Relaxed crystal structures

ZnSb2O4 (P42/mbc), relaxed in r2SCAN+D4:
{"group": "P4_2/mbc", "cell": {"a": 8.496, "c": 5.931}, "sites": [["Zn", "4d", 0, 0.5, 0.25], ["Sb", "8h", 0.1768, 0.1629, 0], ["O", "8g", 0.6798, 0.1798, 0.25], ["O", "8h", 0.0951, 0.6404, 0]]}

ZnSb2O4 (Pbcn), relaxed in r2SCAN+D4:
{"group": "Pbcn", "cell": {"a": 5.465, "b": 18.591, "c": 4.21}, "sites": [["Zn", "4c", 0, 0.2493, 0.25], ["Sb", "8d", 0.2378, 0.0925, 0.0009], ["O", "8d", 0.1278, 0.0896, 0.4985], ["O", "8d", 0.2433, 0.3036, 0.5057]]}

CdSb2O4 (Pbcn), relaxed in r2SCAN+D4:
{"group": "Pbcn", "cell": {"a": 5.953, "b": 19.385, "c": 4.185}, "sites": [["Cd", "4c", 0, 0.2499, 0.25], ["Sb", "8d", 0.2223, 0.0892, 0.0011], ["O", "8d", 0.1158, 0.0887, 0.499], ["O", "8d", 0.2445, 0.3118, 0.5088]]}

CdSb2O4 (C2/m), relaxed in r2SCAN+D4:
{"group": "C2/m", "cell": {"a": 19.192, "b": 4.079, "c": 5.847, "beta": 100.49}, "sites": [["Cd", "4i", 0.2533, 0, 0.7507], ["Sb", "4i", 0.4061, 0, 0.1637], ["Sb", "4i", 0.9086, 0, 0.7043], ["O", "4i", 0.3041, 0, 0.127], ["O", "4i", 0.8068, 0, 0.6097], ["O", "4i", 0.4042, 0, 0.8146], ["O", "4i", 0.9096, 0, 0.0522]]}

Bi2CdO4 (C2/m), relaxed in r2SCAN+D4:
{"group": "C2/m", "cell": {"a": 19.387, "b": 4.291, "c": 5.82, "beta": 102.25}, "sites": [["Cd", "4i", 0.2544, 0, 0.7491], ["Bi", "4i", 0.4111, 0, 0.1808], ["Bi", "4i", 0.9123, 0, 0.7028], ["O", "4i", 0.304, 0, 0.1216], ["O", "4i", 0.8045, 0, 0.6137], ["O", "4i", 0.4121, 0, 0.8155], ["O", "4i", 0.9209, 0, 0.0736]]}

Bi2ZnO4 (Pbcn), relaxed in r2SCAN+D4:
{"group": "Pbcn", "cell": {"a": 5.39, "b": 18.612, "c": 4.479}, "sites": [["Zn", "4c", 0, 0.2492, 0.25], ["Bi", "8d", 0.2452, 0.0888, -0.0006], ["O", "8d", 0.1442, 0.0809, 0.4977], ["O", "8d", 0.2484, 0.3014, 0.501]]}

CdSb2O4 (C2/m), relaxed in r2SCAN:
{"group": "C2/m", "cell": {"a": 19.546, "b": 4.092, "c": 5.912, "beta": 100.43}, "sites": [["Cd", "4i", 0.253, 0, 0.7507], ["Sb", "4i", 0.4033, 0, 0.1566], ["Sb", "4i", 0.9054, 0, 0.7031], ["O", "4i", 0.3032, 0, 0.1242], ["O", "4i", 0.8055, 0, 0.6073], ["O", "4i", 0.4004, 0, 0.8109], ["O", "4i", 0.9063, 0, 0.0469]]}

CdSb2O4 (P2/m), relaxed in r2SCAN+D4:
{"group": "P2/m", "cell": {"a": 9.482, "b": 4.079, "c": 5.853, "beta": 95.68}, "sites": [["Cd", "1a", 0, 0, 0], ["Cd", "1f", 0, 0.5, 0.5], ["Sb", "2m", 0.3171, 0, 0.7419], ["Sb", "2n", 0.3135, 0.5, 0.2006], ["O", "2m", 0.1133, 0, 0.6785], ["O", "2n", 0.1087, 0.5, 0.1862], ["O", "2m", 0.3099, 0, 0.0883], ["O", "2n", 0.3236, 0.5, 0.8566]]}

CdSb2O4 (P21/m), relaxed in r2SCAN+D4:
{"group": "P2_1/m", "cell": {"a": 9.732, "b": 4.075, "c": 5.864, "beta": 103.89}, "sites": [["Cd", "2e", 0.0064, 0.25, 0.2523], ["Sb", "2e", 0.3121, 0.25, 1.0538], ["Sb", "2e", 0.315, 0.75, 0.5127], ["O", "2e", 0.1081, 0.25, 0.9469], ["O", "2e", 0.1127, 0.75, 0.4704], ["O", "2e", 0.3041, 0.25, 0.3984], ["O", "2e", 0.3167, 0.75, 0.1682]]}
